Relaxed structures: Fm-3m HfO2(110) on F-43m InP(110)

4 cells of HfO2(110) on 3 of InP(110), with [1-10] along [1-1-2]; the film is strained by +1.2% and +1.2% in the plane and −0.9% along its normal. The learned potential PET-MAD placed the film on the substrate, for up to three pairs of terminations. DFT then relaxed up to 6 Å on each side of the interface, with the rest of the substrate held and the rest of the film rigid, and the same atoms of each slab alone.

The strained slab of Fm-3m HfO2(110) alone (44 Hf and 88 O atoms), relaxed in r2SCAN+rVV10:
132
Lattice="4.162 5.886 0 -8.3241 5.886 0 0 0 32" pbc="T T F"
O -1.403 2.587 7.035
O -3.371 3.981 6.978
O -5.565 5.529 7.034
O 0.68 5.532 7.035
O -7.533 6.923 6.978
O -1.291 6.922 6.977
O -3.483 8.475 7.035
O -5.453 9.865 6.977
Hf -1.414 4.803 7.308
Hf -5.576 7.746 7.307
Hf 0.669 7.745 7.307
Hf -3.493 10.688 7.307
Hf -0.323 1.825 8.565
Hf -4.486 4.768 8.565
Hf 1.758 4.768 8.565
Hf -2.404 7.711 8.565
O 1.655 2.633 8.813
O -2.507 5.576 8.813
O 3.736 5.576 8.811
O -0.426 8.519 8.811
O -0.383 4.074 8.853
O -4.545 7.017 8.853
O 1.698 7.017 8.854
O -2.464 9.96 8.854
O -0.798 2.161 10.624
O -4.96 5.104 10.623
O 1.283 5.104 10.624
O -2.879 8.047 10.623
O -2.856 3.614 10.778
Hf -1.006 4.512 10.807
O -7.018 6.557 10.778
O -0.775 6.558 10.778
Hf -5.167 7.455 10.807
Hf 1.076 7.455 10.807
O -4.938 9.501 10.777
Hf -3.086 10.398 10.807
Hf 0.009 1.588 12.47
O 0.015 3.792 12.47
Hf -4.153 4.531 12.47
Hf 2.09 4.531 12.47
O -2.077 5.271 12.47
O -4.147 6.735 12.47
O 2.096 6.735 12.47
Hf -2.072 7.474 12.47
O -6.239 8.214 12.47
O 0.004 8.214 12.47
O -2.066 9.678 12.47
O -4.158 11.157 12.47
O -1.037 2.328 14.235
O -3.106 3.792 14.234
Hf -1.031 4.531 14.234
O -5.199 5.271 14.235
O 1.044 5.271 14.235
O -7.269 6.735 14.234
O -1.025 6.735 14.234
Hf -5.193 7.474 14.234
Hf 1.05 7.474 14.234
O -3.118 8.214 14.235
O -5.188 9.678 14.234
Hf -3.112 10.417 14.234
Hf 0.009 1.588 15.999
O 0.015 3.792 15.999
Hf -4.153 4.531 15.999
Hf 2.09 4.531 15.999
O -2.077 5.271 15.999
O -4.147 6.735 15.999
O 2.096 6.735 15.999
Hf -2.072 7.474 15.999
O -6.239 8.214 15.999
O 0.004 8.214 15.999
O -2.066 9.678 15.999
O -4.158 11.157 15.999
O -1.037 2.328 17.764
O -3.106 3.792 17.764
Hf -1.031 4.531 17.764
O -5.199 5.271 17.764
O 1.044 5.271 17.764
O -7.269 6.735 17.764
O -1.025 6.735 17.764
Hf -5.193 7.474 17.764
Hf 1.05 7.474 17.764
O -3.118 8.214 17.764
O -5.188 9.678 17.764
Hf -3.112 10.417 17.764
Hf 0.009 1.588 19.528
O 0.015 3.792 19.529
Hf -4.153 4.531 19.528
Hf 2.09 4.531 19.528
O -2.077 5.271 19.529
O -4.147 6.735 19.529
O 2.096 6.735 19.529
Hf -2.072 7.474 19.528
O -6.239 8.214 19.529
O 0.004 8.214 19.529
O -2.066 9.678 19.529
O -4.158 11.157 19.529
O -2.856 3.614 21.221
Hf -1.008 4.511 21.18
O -7.018 6.557 21.221
O -0.775 6.557 21.221
Hf -5.17 7.454 21.18
Hf 1.073 7.454 21.18
O -4.937 9.5 21.221
Hf -3.089 10.397 21.18
O -0.794 2.164 21.386
O -4.956 5.107 21.386
O 1.287 5.107 21.386
O -2.875 8.05 21.386
O -0.411 4.097 23.146
O -4.574 7.04 23.146
O 1.67 7.04 23.146
O -2.493 9.983 23.146
O 1.626 2.654 23.215
O -2.536 5.597 23.215
O 3.707 5.597 23.215
O -0.455 8.54 23.215
Hf -0.338 1.835 23.446
Hf -4.5 4.778 23.446
Hf 1.743 4.778 23.446
Hf -2.419 7.721 23.446
Hf -1.424 4.811 24.708
Hf -5.586 7.754 24.708
Hf 0.657 7.754 24.708
Hf -3.505 10.697 24.708
O -1.407 2.593 24.982
O -3.375 3.983 25.045
O -5.569 5.536 24.982
O 0.674 5.536 24.982
O -7.537 6.926 25.045
O -1.294 6.926 25.045
O -3.488 8.479 24.982
O -5.456 9.869 25.045
